Relaxed structures from a DFT study of Re on Mo's site in free-standing monolayer MoS2 (2H) under 4% biaxial tension

They can include metastable forms and reference structures, such as a clean host or a free molecule. Learned potentials proposed many of the starting structures, and made any amorphous part.

A slab (Mo35ReS72, charge +2, net moment 1 μB), relaxed in r2SCAN+rVV10:
108
Lattice="19.7951 0 0 -9.8976 17.1431 0 0 0 19" pbc="T T F"
S 0 1.875 7.993
S 3.302 1.906 7.981
S 6.598 1.906 7.982
S 9.897 1.906 7.981
S 13.196 1.907 7.98
S 16.493 1.906 7.978
S -1.649 4.75 7.984
S 1.648 4.75 7.984
S 4.95 4.761 7.983
S 8.248 4.762 7.983
S 11.546 4.762 7.982
S 14.844 4.761 7.981
S -3.301 7.613 7.985
S 0 7.611 7.986
S 3.3 7.613 7.986
S 6.599 7.617 7.983
S 9.897 7.617 7.983
S 13.194 7.617 7.983
S -4.955 10.476 7.984
S -1.652 10.473 7.985
S 1.652 10.474 7.985
S 4.954 10.476 7.984
S 8.249 10.474 7.982
S 11.545 10.474 7.982
S -6.608 13.339 7.983
S -3.306 13.336 7.984
S 0 13.335 7.984
S 3.305 13.336 7.983
S 6.608 13.339 7.982
S 9.898 13.329 7.979
S -8.274 16.205 7.994
S -4.959 16.195 7.983
S -1.654 16.194 7.983
S 1.653 16.194 7.982
S 4.959 16.194 7.981
S 8.274 16.205 7.993
Re 0 0 9.5
Mo 3.29 0.005 9.501
Mo 6.592 0.004 9.499
Mo 9.897 0.003 9.498
Mo 13.204 0.004 9.497
Mo 16.505 0.005 9.499
Mo 1.649 2.845 9.501
Mo 18.145 2.844 9.5
Mo 4.951 2.858 9.501
Mo 8.248 2.858 9.499
Mo 11.547 2.857 9.498
Mo 14.844 2.857 9.498
Mo 0 5.704 9.501
Mo 3.299 5.705 9.502
Mo 6.599 5.713 9.5
Mo 9.897 5.713 9.499
Mo 13.195 5.713 9.499
Mo 16.494 5.705 9.5
Mo -1.652 8.565 9.5
Mo 1.65 8.566 9.501
Mo 4.952 8.569 9.5
Mo 8.249 8.57 9.5
Mo 11.545 8.569 9.5
Mo 14.842 8.568 9.5
Mo -3.305 11.429 9.499
Mo 0 11.428 9.499
Mo 3.304 11.43 9.499
Mo 6.605 11.432 9.499
Mo 9.897 11.426 9.5
Mo 13.189 11.431 9.5
Mo -4.958 14.29 9.5
Mo -1.653 14.289 9.498
Mo 1.653 14.289 9.497
Mo 4.958 14.291 9.498
Mo 8.259 14.291 9.499
Mo 11.537 14.29 9.5
S -0.001 1.874 11.008
S 3.303 1.906 11.022
S 6.599 1.906 11.018
S 9.898 1.905 11.015
S 13.196 1.906 11.016
S 16.491 1.906 11.02
S -1.65 4.75 11.017
S 1.648 4.75 11.019
S 4.951 4.76 11.019
S 8.248 4.761 11.016
S 11.546 4.761 11.015
S 14.843 4.76 11.017
S -3.302 7.613 11.015
S 0 7.612 11.016
S 3.3 7.614 11.016
S 6.6 7.617 11.017
S 9.897 7.617 11.017
S 13.194 7.617 11.016
S -4.954 10.476 11.015
S -1.652 10.474 11.014
S 1.652 10.475 11.014
S 4.954 10.477 11.015
S 8.249 10.474 11.018
S 11.545 10.474 11.018
S -6.607 13.339 11.017
S -3.305 13.336 11.014
S 0.001 13.336 11.013
S 3.305 13.337 11.013
S 6.607 13.34 11.016
S 9.897 13.328 11.021
S -8.273 16.204 11.008
S -4.958 16.194 11.017
S -1.652 16.194 11.014
S 1.653 16.194 11.013
S 4.958 16.194 11.015
S 8.273 16.205 11.007

A slab (Mo35ReS72, charge +1), relaxed in r2SCAN+rVV10:
108
Lattice="19.7951 0 0 -9.8976 17.1431 0 0 0 19" pbc="T T F"
S 0.001 1.876 7.992
S 3.303 1.907 7.979
S 6.6 1.907 7.979
S 9.898 1.906 7.979
S 13.196 1.907 7.979
S 16.492 1.907 7.978
S -1.649 4.753 7.982
S 1.649 4.753 7.982
S 4.951 4.762 7.979
S 8.249 4.762 7.98
S 11.546 4.762 7.979
S 14.844 4.762 7.979
S -3.3 7.615 7.982
S 0 7.614 7.982
S 3.301 7.615 7.982
S 6.6 7.618 7.98
S 9.898 7.618 7.98
S 13.195 7.618 7.98
S -4.953 10.476 7.981
S -1.651 10.474 7.982
S 1.652 10.475 7.982
S 4.954 10.477 7.981
S 8.25 10.474 7.98
S 11.546 10.473 7.98
S -6.605 13.338 7.982
S -3.303 13.335 7.981
S 0.001 13.335 7.981
S 3.304 13.336 7.981
S 6.607 13.339 7.982
S 9.898 13.328 7.978
S -8.273 16.204 7.993
S -4.957 16.194 7.981
S -1.652 16.194 7.981
S 1.653 16.194 7.981
S 4.958 16.194 7.981
S 8.273 16.205 7.993
Re 0 0 9.5
Mo 3.291 0.005 9.499
Mo 6.594 0.004 9.499
Mo 9.898 0.003 9.498
Mo 13.203 0.004 9.498
Mo 16.505 0.005 9.5
Mo 1.65 2.847 9.5
Mo 18.146 2.845 9.5
Mo 4.951 2.858 9.499
Mo 8.249 2.858 9.498
Mo 11.547 2.858 9.498
Mo 14.845 2.858 9.499
Mo 0 5.706 9.5
Mo 3.3 5.707 9.5
Mo 6.6 5.714 9.499
Mo 9.898 5.714 9.499
Mo 13.195 5.714 9.499
Mo 16.495 5.707 9.499
Mo -1.65 8.567 9.499
Mo 1.651 8.567 9.499
Mo 4.952 8.57 9.499
Mo 8.249 8.57 9.499
Mo 11.546 8.57 9.499
Mo 14.844 8.57 9.499
Mo -3.303 11.429 9.499
Mo 0 11.428 9.498
Mo 3.304 11.43 9.499
Mo 6.605 11.431 9.499
Mo 9.898 11.426 9.5
Mo 13.191 11.43 9.499
Mo -4.955 14.289 9.499
Mo -1.652 14.288 9.498
Mo 1.653 14.288 9.498
Mo 4.956 14.29 9.499
Mo 8.258 14.291 9.5
Mo 11.539 14.29 9.5
S 0 1.876 11.007
S 3.304 1.907 11.02
S 6.6 1.907 11.018
S 9.898 1.906 11.017
S 13.195 1.907 11.018
S 16.491 1.907 11.021
S -1.649 4.753 11.017
S 1.649 4.753 11.018
S 4.952 4.762 11.019
S 8.249 4.762 11.018
S 11.546 4.762 11.018
S 14.844 4.762 11.019
S -3.301 7.615 11.017
S 0 7.614 11.017
S 3.301 7.615 11.017
S 6.6 7.618 11.018
S 9.898 7.617 11.018
S 13.195 7.618 11.018
S -4.952 10.476 11.017
S -1.651 10.475 11.016
S 1.652 10.475 11.016
S 4.953 10.477 11.017
S 8.249 10.473 11.019
S 11.547 10.473 11.019
S -6.605 13.338 11.017
S -3.302 13.335 11.016
S 0.001 13.335 11.015
S 3.304 13.336 11.016
S 6.606 13.339 11.017
S 9.898 13.328 11.022
S -8.272 16.204 11.007
S -4.956 16.194 11.017
S -1.651 16.194 11.016
S 1.652 16.194 11.015
S 4.957 16.194 11.017
S 8.273 16.205 11.007

A slab (Mo35ReS72, net moment 1 μB), relaxed in r2SCAN+rVV10:
108
Lattice="19.7951 0 0 -9.8976 17.1431 0 0 0 19" pbc="T T F"
S 0 1.88 8.001
S 3.306 1.908 7.979
S 6.602 1.905 7.982
S 9.898 1.906 7.982
S 13.194 1.905 7.983
S 16.489 1.908 7.981
S -1.65 4.758 7.984
S 1.65 4.758 7.983
S 4.951 4.765 7.982
S 8.249 4.762 7.981
S 11.547 4.762 7.982
S 14.844 4.765 7.983
S -3.299 7.618 7.982
S 0 7.618 7.984
S 3.3 7.618 7.982
S 6.6 7.618 7.982
S 9.897 7.618 7.982
S 13.195 7.618 7.983
S -4.949 10.476 7.982
S -1.65 10.475 7.983
S 1.651 10.476 7.983
S 4.95 10.476 7.983
S 8.247 10.473 7.984
S 11.549 10.472 7.984
S -6.602 13.334 7.984
S -3.301 13.334 7.984
S 0 13.334 7.983
S 3.301 13.334 7.985
S 6.603 13.335 7.985
S 9.898 13.325 7.981
S -8.269 16.201 8.003
S -4.952 16.193 7.983
S -1.65 16.191 7.982
S 1.65 16.191 7.983
S 4.952 16.193 7.984
S 8.269 16.202 8.003
Re 0 -0.001 9.5
Mo 3.303 0.009 9.499
Mo 6.599 0 9.499
Mo 9.898 0.001 9.499
Mo 13.196 0 9.5
Mo 16.493 0.009 9.501
Mo 1.66 2.855 9.499
Mo 4.954 2.86 9.499
Mo 8.25 2.859 9.499
Mo 11.546 2.859 9.499
Mo 14.842 2.859 9.5
Mo 18.136 2.854 9.499
Mo -3.3 5.715 9.499
Mo 0 5.71 9.499
Mo 3.3 5.714 9.499
Mo 6.601 5.714 9.499
Mo 9.898 5.714 9.499
Mo 13.194 5.714 9.499
Mo -4.949 8.57 9.499
Mo -1.651 8.57 9.499
Mo 1.651 8.571 9.499
Mo 4.95 8.571 9.499
Mo 8.249 8.569 9.499
Mo 11.546 8.569 9.499
Mo -6.598 11.427 9.5
Mo -3.3 11.427 9.499
Mo 0 11.428 9.499
Mo 3.301 11.428 9.499
Mo 6.598 11.428 9.5
Mo 9.898 11.423 9.5
Mo -4.953 14.288 9.5
Mo -1.65 14.287 9.499
Mo 1.65 14.287 9.499
Mo 4.953 14.288 9.5
Mo 8.255 14.277 9.501
Mo 11.541 14.277 9.5
S 0.001 1.88 10.997
S 3.307 1.909 11.018
S 6.602 1.905 11.015
S 9.898 1.906 11.015
S 13.193 1.905 11.016
S 16.49 1.909 11.019
S -1.65 4.758 11.015
S 1.65 4.758 11.015
S 4.951 4.765 11.015
S 8.249 4.762 11.016
S 11.546 4.762 11.016
S 14.844 4.765 11.015
S -3.299 7.618 11.016
S 0 7.618 11.014
S 3.299 7.618 11.015
S 6.6 7.618 11.016
S 9.898 7.618 11.016
S 13.195 7.618 11.016
S -4.949 10.475 11.016
S -1.65 10.475 11.015
S 1.65 10.476 11.015
S 4.949 10.476 11.016
S 8.246 10.472 11.016
S 11.549 10.472 11.016
S -6.601 13.333 11.016
S -3.3 13.334 11.014
S 0 13.334 11.015
S 3.3 13.334 11.014
S 6.603 13.334 11.016
S 9.899 13.325 11.021
S -8.268 16.202 10.998
S -4.952 16.193 11.015
S -1.65 16.191 11.016
S 1.649 16.191 11.016
S 4.952 16.193 11.016
S 8.27 16.202 10.998

A slab (Mo35ReS72, net moment 1 μB), relaxed in r2SCAN+rVV10:
108
Lattice="19.7951 0 0 -9.8976 17.1431 0 0 0 19" pbc="T T F"
S 0 1.88 8.002
S 3.306 1.908 7.979
S 6.602 1.905 7.982
S 9.898 1.906 7.982
S 13.193 1.905 7.984
S 16.489 1.908 7.981
S -1.651 4.758 7.984
S 1.65 4.758 7.983
S 4.951 4.765 7.982
S 8.249 4.762 7.981
S 11.547 4.762 7.982
S 14.844 4.765 7.983
S -3.299 7.618 7.982
S 0 7.618 7.984
S 3.3 7.619 7.982
S 6.6 7.618 7.982
S 9.897 7.618 7.982
S 13.195 7.618 7.982
S -4.949 10.476 7.982
S -1.65 10.476 7.983
S 1.651 10.476 7.983
S 4.95 10.477 7.983
S 8.247 10.473 7.984
S 11.549 10.473 7.984
S -6.602 13.334 7.984
S -3.301 13.334 7.984
S 0 13.334 7.983
S 3.301 13.335 7.985
S 6.603 13.335 7.985
S 9.898 13.325 7.981
S -8.27 16.202 8.003
S -4.952 16.193 7.983
S -1.65 16.191 7.982
S 1.65 16.191 7.983
S 4.952 16.193 7.985
S 8.268 16.202 8.003
Re 0 0 9.5
Mo 3.303 0.01 9.499
Mo 6.599 0 9.499
Mo 9.897 0.001 9.499
Mo 13.196 0 9.5
Mo 16.493 0.009 9.501
Mo 1.66 2.855 9.499
Mo 4.953 2.86 9.498
Mo 8.249 2.859 9.499
Mo 11.546 2.859 9.499
Mo 14.842 2.86 9.5
Mo 18.136 2.855 9.5
Mo -3.3 5.715 9.499
Mo 0 5.71 9.499
Mo 3.3 5.714 9.499
Mo 6.601 5.714 9.499
Mo 9.897 5.714 9.499
Mo 13.194 5.714 9.499
Mo -4.95 8.571 9.499
Mo -1.651 8.57 9.499
Mo 1.651 8.571 9.499
Mo 4.95 8.571 9.499
Mo 8.249 8.569 9.499
Mo 11.546 8.569 9.499
Mo -6.598 11.427 9.5
Mo -3.301 11.427 9.499
Mo 0 11.429 9.499
Mo 3.301 11.428 9.499
Mo 6.598 11.428 9.5
Mo 9.898 11.424 9.5
Mo -4.953 14.288 9.5
Mo -1.65 14.287 9.499
Mo 1.649 14.287 9.499
Mo 4.953 14.288 9.5
Mo 8.255 14.278 9.501
Mo 11.541 14.277 9.501
S 0.001 1.881 10.997
S 3.307 1.909 11.018
S 6.602 1.906 11.015
S 9.897 1.907 11.015
S 13.193 1.905 11.016
S 16.489 1.909 11.019
S -1.65 4.758 11.015
S 1.65 4.758 11.015
S 4.951 4.765 11.015
S 8.249 4.762 11.016
S 11.546 4.762 11.016
S 14.844 4.766 11.015
S -3.299 7.618 11.016
S 0 7.618 11.014
S 3.299 7.618 11.015
S 6.6 7.618 11.015
S 9.898 7.618 11.016
S 13.195 7.618 11.015
S -4.949 10.475 11.016
S -1.65 10.475 11.015
S 1.65 10.476 11.015
S 4.949 10.476 11.016
S 8.246 10.472 11.016
S 11.549 10.472 11.016
S -6.601 13.333 11.016
S -3.3 13.334 11.014
S 0 13.334 11.015
S 3.3 13.334 11.015
S 6.603 13.334 11.016
S 9.899 13.325 11.021
S -8.268 16.203 10.998
S -4.952 16.194 11.015
S -1.65 16.191 11.016
S 1.649 16.191 11.016
S 4.952 16.193 11.017
S 8.27 16.202 10.999

A slab (Mo35ReS72, charge +1), relaxed in HSE06:
108
Lattice="19.6581 0 0 -9.829 17.0244 0 0 0 19" pbc="T T F"
S 0.001 1.868 8
S 3.281 1.894 7.988
S 6.554 1.894 7.989
S 9.829 1.894 7.987
S 13.104 1.894 7.986
S 16.378 1.895 7.986
S -1.638 4.722 7.991
S 1.637 4.722 7.992
S 4.917 4.729 7.99
S 8.192 4.73 7.989
S 11.466 4.73 7.988
S 14.741 4.73 7.988
S -3.277 7.563 7.991
S 0 7.562 7.991
S 3.278 7.563 7.991
S 6.554 7.566 7.989
S 9.829 7.565 7.989
S 13.104 7.566 7.989
S -4.918 10.404 7.991
S -1.64 10.402 7.99
S 1.64 10.402 7.99
S 4.918 10.404 7.99
S 8.192 10.401 7.989
S 11.466 10.401 7.989
S -6.559 13.244 7.991
S -3.28 13.243 7.99
S 0 13.242 7.989
S 3.28 13.243 7.988
S 6.56 13.245 7.989
S 9.83 13.236 7.986
S -8.211 16.09 8
S -4.921 16.082 7.99
S -1.641 16.081 7.989
S 1.64 16.082 7.988
S 4.921 16.082 7.988
S 8.212 16.091 7.998
Re 0 0 9.5
Mo 3.269 0.004 9.501
Mo 6.548 0.004 9.499
Mo 9.829 0.003 9.497
Mo 13.11 0.004 9.497
Mo 16.39 0.004 9.498
Mo 1.638 2.828 9.501
Mo 4.917 2.838 9.501
Mo 8.192 2.839 9.499
Mo 11.467 2.839 9.498
Mo 14.742 2.839 9.498
Mo 18.02 2.828 9.5
Mo 0 5.668 9.501
Mo 3.277 5.669 9.501
Mo 6.554 5.675 9.5
Mo 9.829 5.675 9.499
Mo 13.104 5.675 9.499
Mo 16.381 5.669 9.5
Mo -1.639 8.509 9.501
Mo 1.639 8.509 9.501
Mo 4.917 8.511 9.5
Mo 8.192 8.511 9.5
Mo 11.466 8.511 9.5
Mo 14.741 8.511 9.5
Mo 0 11.35 9.499
Mo 9.829 11.348 9.5
Mo -3.279 11.35 9.5
Mo 3.28 11.351 9.499
Mo 6.558 11.352 9.499
Mo 13.1 11.351 9.5
Mo -4.92 14.19 9.5
Mo -1.64 14.189 9.498
Mo 1.641 14.189 9.497
Mo 4.921 14.191 9.497
Mo 8.199 14.192 9.499
Mo 11.459 14.191 9.5
S 0 1.868 11.001
S 3.282 1.894 11.014
S 6.555 1.893 11.011
S 9.83 1.893 11.009
S 13.104 1.893 11.009
S 16.377 1.894 11.012
S -1.639 4.722 11.01
S 1.637 4.722 11.011
S 4.918 4.729 11.012
S 8.192 4.729 11.011
S 11.466 4.729 11.01
S 14.741 4.729 11.011
S -3.278 7.563 11.01
S 0 7.563 11.011
S 3.278 7.564 11.01
S 6.554 7.566 11.011
S 9.829 7.565 11.011
S 13.104 7.565 11.011
S -4.918 10.404 11.01
S -1.639 10.403 11.009
S 1.64 10.404 11.009
S 4.918 10.405 11.009
S 8.192 10.402 11.011
S 11.466 10.401 11.011
S -6.558 13.245 11.01
S -3.279 13.243 11.009
S 0.001 13.243 11.008
S 3.28 13.244 11.007
S 6.559 13.246 11.008
S 9.829 13.236 11.013
S -8.211 16.09 11.001
S -4.92 16.082 11.01
S -1.64 16.081 11.008
S 1.641 16.082 11.007
S 4.921 16.082 11.007
S 8.211 16.09 10.999

A slab (Mo35ReS72, net moment 1 μB), relaxed in HSE06:
108
Lattice="19.6581 0 0 -9.829 17.0244 0 0 0 19" pbc="T T F"
S 0.002 1.873 8.011
S 3.285 1.896 7.99
S 6.557 1.892 7.994
S 9.829 1.894 7.991
S 13.101 1.892 7.99
S 16.375 1.896 7.987
S -1.64 4.727 7.992
S 1.641 4.727 7.993
S 4.917 4.732 7.994
S 8.191 4.729 7.992
S 11.466 4.73 7.99
S 14.741 4.733 7.991
S -3.276 7.567 7.991
S 0 7.566 7.993
S 3.276 7.566 7.992
S 6.554 7.565 7.992
S 9.829 7.566 7.991
S 13.103 7.566 7.992
S -4.914 10.403 7.992
S -1.639 10.403 7.992
S 1.639 10.403 7.991
S 4.914 10.403 7.991
S 8.189 10.399 7.993
S 11.469 10.4 7.993
S -6.555 13.24 7.994
S -3.277 13.241 7.994
S -0.001 13.242 7.991
S 3.277 13.241 7.992
S 6.556 13.24 7.991
S 9.83 13.232 7.989
S -8.206 16.087 8.012
S -4.915 16.081 7.994
S -1.639 16.078 7.991
S 1.637 16.078 7.989
S 4.915 16.081 7.99
S 8.208 16.088 8.01
Re 0.001 0 9.5
Mo 3.284 0.01 9.502
Mo 6.555 -0.001 9.501
Mo 9.829 0 9.499
Mo 13.103 -0.001 9.497
Mo 16.376 0.009 9.498
Mo 1.651 2.838 9.501
Mo 4.919 2.84 9.502
Mo 8.193 2.839 9.5
Mo 11.466 2.839 9.499
Mo 14.74 2.84 9.498
Mo 18.009 2.837 9.499
Mo -3.277 5.677 9.499
Mo 0 5.671 9.5
Mo 3.277 5.677 9.501
Mo 6.555 5.675 9.501
Mo 9.829 5.675 9.5
Mo 13.103 5.675 9.5
Mo -4.915 8.512 9.5
Mo -1.64 8.512 9.5
Mo 1.639 8.512 9.5
Mo 4.915 8.512 9.5
Mo 8.192 8.51 9.501
Mo 11.466 8.51 9.501
Mo -6.551 11.347 9.501
Mo -3.277 11.348 9.5
Mo 0 11.349 9.499
Mo 3.277 11.348 9.499
Mo 6.551 11.348 9.5
Mo 9.829 11.345 9.501
Mo -4.918 14.188 9.501
Mo -1.637 14.188 9.5
Mo 1.637 14.188 9.498
Mo 4.918 14.189 9.498
Mo 8.197 14.176 9.499
Mo 11.462 14.176 9.501
S 0 1.872 10.989
S 3.285 1.896 11.013
S 6.558 1.892 11.009
S 9.83 1.893 11.008
S 13.101 1.891 11.005
S 16.374 1.895 11.009
S -1.64 4.727 11.007
S 1.64 4.727 11.008
S 4.917 4.733 11.009
S 8.192 4.729 11.01
S 11.467 4.729 11.008
S 14.741 4.732 11.007
S -3.276 7.567 11.009
S 0 7.566 11.007
S 3.276 7.567 11.009
S 6.554 7.566 11.009
S 9.829 7.565 11.01
S 13.104 7.565 11.008
S -4.914 10.403 11.009
S -1.638 10.403 11.008
S 1.639 10.404 11.008
S 4.914 10.404 11.008
S 8.188 10.4 11.008
S 11.469 10.399 11.008
S -6.555 13.24 11.009
S -3.276 13.241 11.007
S 0.001 13.242 11.007
S 3.277 13.242 11.005
S 6.555 13.241 11.006
S 9.828 13.232 11.012
S -8.207 16.088 10.99
S -4.915 16.081 11.009
S -1.637 16.078 11.009
S 1.638 16.078 11.007
S 4.915 16.081 11.005
S 8.207 16.088 10.988

A slab (Mo35ReS72, charge -1, net moment 2 μB), relaxed in r2SCAN+rVV10:
108
Lattice="19.7951 0 0 -9.8976 17.1431 0 0 0 19" pbc="T T F"
S 0 1.88 8.005
S 3.307 1.908 7.983
S 6.602 1.905 7.985
S 9.898 1.904 7.985
S 13.193 1.905 7.987
S 16.487 1.908 7.986
S -1.65 4.759 7.987
S 1.649 4.76 7.986
S 4.951 4.764 7.984
S 8.249 4.762 7.984
S 11.545 4.762 7.985
S 14.843 4.763 7.986
S -3.3 7.619 7.985
S 0 7.618 7.986
S 3.299 7.619 7.985
S 6.598 7.618 7.985
S 9.897 7.617 7.985
S 13.196 7.618 7.985
S -4.949 10.474 7.986
S -1.65 10.476 7.985
S 1.649 10.476 7.985
S 4.948 10.475 7.986
S 8.246 10.472 7.986
S 11.548 10.472 7.986
S -6.6 13.333 7.988
S -3.3 13.333 7.987
S 0 13.333 7.986
S 3.3 13.333 7.988
S 6.6 13.333 7.989
S 9.898 13.323 7.986
S -8.271 16.201 8.006
S -4.951 16.19 7.987
S -1.649 16.19 7.986
S 1.649 16.19 7.987
S 4.95 16.191 7.989
S 8.267 16.201 8.007
Re -0.001 -0.001 9.5
Mo 3.304 0.007 9.499
Mo 6.6 0 9.499
Mo 9.897 0 9.5
Mo 13.194 0 9.501
Mo 16.49 0.007 9.502
Mo 1.659 2.857 9.499
Mo 4.955 2.86 9.498
Mo 8.25 2.858 9.499
Mo 11.545 2.858 9.5
Mo 14.84 2.86 9.501
Mo 18.136 2.856 9.5
Mo -3.301 5.715 9.499
Mo 0 5.712 9.499
Mo 3.3 5.715 9.499
Mo 6.6 5.714 9.499
Mo 9.897 5.713 9.499
Mo 13.194 5.714 9.5
Mo -4.95 8.57 9.499
Mo -1.651 8.571 9.499
Mo 1.65 8.571 9.499
Mo 4.949 8.57 9.499
Mo 8.248 8.568 9.499
Mo 11.546 8.568 9.499
Mo -6.598 11.425 9.5
Mo -3.299 11.427 9.499
Mo 0 11.428 9.5
Mo 3.299 11.427 9.5
Mo 6.598 11.425 9.5
Mo 9.897 11.42 9.5
Mo -4.95 14.285 9.5
Mo -1.649 14.286 9.5
Mo 1.648 14.286 9.5
Mo 4.949 14.286 9.502
Mo 8.253 14.276 9.502
Mo 11.543 14.275 9.501
S 0 1.88 10.995
S 3.307 1.909 11.014
S 6.602 1.905 11.013
S 9.897 1.905 11.014
S 13.192 1.905 11.015
S 16.488 1.91 11.016
S -1.65 4.76 11.012
S 1.649 4.76 11.012
S 4.951 4.764 11.012
S 8.249 4.762 11.013
S 11.545 4.762 11.014
S 14.843 4.765 11.014
S -3.3 7.619 11.013
S 0 7.618 11.012
S 3.299 7.618 11.013
S 6.598 7.618 11.013
S 9.897 7.617 11.014
S 13.196 7.618 11.014
S -4.948 10.474 11.014
S -1.65 10.475 11.013
S 1.649 10.475 11.014
S 4.948 10.474 11.014
S 8.246 10.471 11.014
S 11.549 10.471 11.014
S -6.599 13.333 11.013
S -3.299 13.332 11.013
S -0.001 13.332 11.014
S 3.299 13.332 11.014
S 6.6 13.333 11.014
S 9.899 13.322 11.017
S -8.269 16.202 10.995
S -4.951 16.191 11.012
S -1.65 16.19 11.014
S 1.647 16.19 11.015
S 4.949 16.191 11.015
S 8.269 16.202 10.996

A slab (Mo35ReS72, charge -2, net moment 1 μB), relaxed in r2SCAN+rVV10:
108
Lattice="19.7951 0 0 -9.8976 17.1431 0 0 0 19" pbc="T T F"
S 0 1.883 8.012
S 3.308 1.909 7.985
S 6.603 1.903 7.989
S 9.897 1.905 7.988
S 13.191 1.903 7.99
S 16.486 1.909 7.987
S -1.652 4.762 7.989
S 1.65 4.763 7.988
S 4.951 4.766 7.988
S 8.249 4.762 7.987
S 11.546 4.761 7.987
S 14.843 4.766 7.989
S -3.299 7.621 7.987
S -0.001 7.62 7.989
S 3.298 7.621 7.986
S 6.599 7.618 7.988
S 9.897 7.617 7.987
S 13.195 7.618 7.988
S -4.947 10.474 7.987
S -1.65 10.476 7.987
S 1.649 10.476 7.987
S 4.946 10.475 7.987
S 8.245 10.471 7.989
S 11.55 10.471 7.99
S -6.599 13.33 7.99
S -3.298 13.332 7.99
S -0.001 13.332 7.988
S 3.297 13.332 7.99
S 6.597 13.33 7.99
S 9.898 13.321 7.987
S -8.268 16.199 8.014
S -4.948 16.189 7.989
S -1.648 16.188 7.987
S 1.647 16.189 7.988
S 4.946 16.19 7.99
S 8.263 16.199 8.013
Mo 3.312 0.011 9.499
Mo 9.897 -0.001 9.5
Mo 16.482 0.01 9.501
Re 19.793 -0.001 9.5
Mo 1.667 2.862 9.499
Mo 4.955 2.86 9.499
Mo 8.249 2.858 9.499
Mo 11.545 2.858 9.5
Mo 14.839 2.86 9.501
Mo 18.129 2.861 9.5
Mo -3.301 5.719 9.5
Mo 0 5.714 9.499
Mo 3.3 5.719 9.499
Mo 6.6 5.714 9.499
Mo 9.897 5.714 9.5
Mo 13.194 5.714 9.5
Mo -4.949 8.571 9.5
Mo -1.651 8.573 9.5
Mo 1.65 8.573 9.499
Mo 4.948 8.571 9.499
Mo 8.248 8.568 9.5
Mo 11.546 8.568 9.5
Mo -6.595 11.423 9.501
Mo -3.299 11.425 9.5
Mo -0.001 11.428 9.5
Mo 3.298 11.426 9.5
Mo 6.593 11.424 9.5
Mo 9.897 11.419 9.501
Mo -4.949 14.285 9.501
Mo -1.648 14.285 9.5
Mo 1.646 14.285 9.5
Mo 4.948 14.285 9.501
Mo 8.25 14.267 9.501
Mo 11.543 14.267 9.501
Mo -3.294 17.141 9.5
Mo 3.293 17.14 9.501
S 0 1.883 10.986
S 3.308 1.91 11.013
S 6.603 1.904 11.01
S 9.897 1.905 11.012
S 13.191 1.904 11.012
S 16.486 1.91 11.014
S -1.651 4.762 11.01
S 1.65 4.762 11.01
S 4.95 4.766 11.01
S 8.248 4.762 11.012
S 11.545 4.762 11.012
S 14.843 4.766 11.011
S -3.299 7.621 11.012
S 0 7.62 11.01
S 3.298 7.62 11.012
S 6.599 7.618 11.011
S 9.897 7.617 11.012
S 13.195 7.618 11.012
S -4.947 10.474 11.013
S -1.65 10.475 11.012
S 1.649 10.476 11.012
S 4.946 10.474 11.013
S 8.244 10.471 11.011
S 11.55 10.47 11.011
S -6.598 13.33 11.012
S -3.298 13.331 11.01
S -0.001 13.332 11.012
S 3.297 13.331 11.011
S 6.597 13.33 11.012
S 9.897 13.321 11.015
S -8.267 16.201 10.987
S -4.948 16.191 11.011
S -1.648 16.188 11.013
S 1.647 16.188 11.013
S 4.946 16.19 11.012
S 8.265 16.199 10.988
